Relaxed crystal structures

CaMn2O4 (Fddd), relaxed in HSE06:
{"group": "Fddd", "origin": 2, "cell": {"a": 6.941, "b": 9.002, "c": 10.636}, "sites": [["Ca", "8a", 0.125, 0.125, 0.125], ["Mn", "16d", 0.5, 0.5, 0.5], ["O", "32h", 0.0193, 0.2901, 0.9822]]}

CaMn2O4 (Fdd2), relaxed in r2SCAN:
{"group": "Fdd2", "cell": {"a": 9.072, "b": 10.826, "c": 6.739}, "sites": [["Ca", "8a", 0, 0, 0], ["Mn", "16b", 0.1069, 0.1093, 0.5872], ["O", "16b", 0.0619, 0.1186, 0.3105], ["O", "16b", 0.1026, 0.4039, 0.1116]]}
